Relaxed surfaces of VTi3C4 (Pm-3m)

Miller indices refer to the conventional cell with roughly a = 4.3 Å. A slab's termination, or an adsorbate's site, needn't be the most stable one. Unless it was free, the lattice is the bulk crystal's, which may come from another functional.

A (100) slab with Cl added as an adsorbate (C16ClTi12V4), relaxed in r2SCAN with the first 16 atoms held:
33
Lattice="4.2791 4.2791 0 -4.2791 4.2791 0 0 0 21.1186" pbc="T T F"
C 0 0 6.104
C -2.14 2.14 6.061
C 2.14 2.14 6.061
C 0 4.279 6.104
Ti 0 2.14 6.173
Ti -2.14 4.279 6.173
Ti 2.14 4.279 6.173
Ti 0 6.419 6.173
V 0 0 8.24
Ti -2.14 2.14 8.24
C 0 2.14 8.24
Ti 2.14 2.14 8.24
C -2.14 4.279 8.24
V 0 4.279 8.24
C 2.14 4.279 8.24
C 0 6.419 8.24
C 0 0 10.404
C -2.14 2.14 10.371
Ti 0.021 2.14 10.366
C 2.14 2.14 10.354
Ti -2.14 4.3 10.366
C 0 4.279 10.404
Ti 2.14 4.258 10.366
Ti -0.021 6.419 10.366
V 0 0 12.352
V 0 4.279 12.352
Ti -2.14 2.14 12.456
C -0.016 2.14 12.536
C -2.14 4.263 12.536
C 2.14 4.295 12.536
C 0.016 6.419 12.536
Ti 2.14 2.14 12.77
Cl 2.14 2.14 15.035

A (100) slab with Cl added as an adsorbate (C16ClTi12V4), relaxed in r2SCAN with the first 16 atoms held:
33
Lattice="4.2791 4.2791 0 -4.2791 4.2791 0 0 0 21.1186" pbc="T T F"
Ti -2.14 2.14 6.147
C 0 2.14 6.064
Ti 2.14 2.14 6.147
C -2.14 4.279 6.064
C 2.14 4.279 6.064
C 0 6.419 6.064
V 0 0 6.276
V 0 4.279 6.276
C 0 0 8.24
C -2.14 2.14 8.24
Ti 0 2.14 8.24
C 2.14 2.14 8.24
Ti -2.14 4.279 8.24
C 0 4.279 8.24
Ti 2.14 4.279 8.24
Ti 0 6.419 8.24
C 0 2.14 10.386
Ti -2.14 2.156 10.393
V -4.248 4.279 10.366
C -2.14 4.279 10.377
V -0.031 4.279 10.366
C 2.14 4.279 10.365
Ti -2.14 6.402 10.393
C 0 6.419 10.386
Ti 0 2.14 12.447
Ti 2.14 4.279 12.426
Ti 0 6.419 12.447
C 2.14 2.164 12.531
C 0.007 4.279 12.472
C 4.272 4.279 12.472
C 2.14 6.395 12.531
Ti -2.14 4.279 12.743
Cl -2.14 4.279 15.024
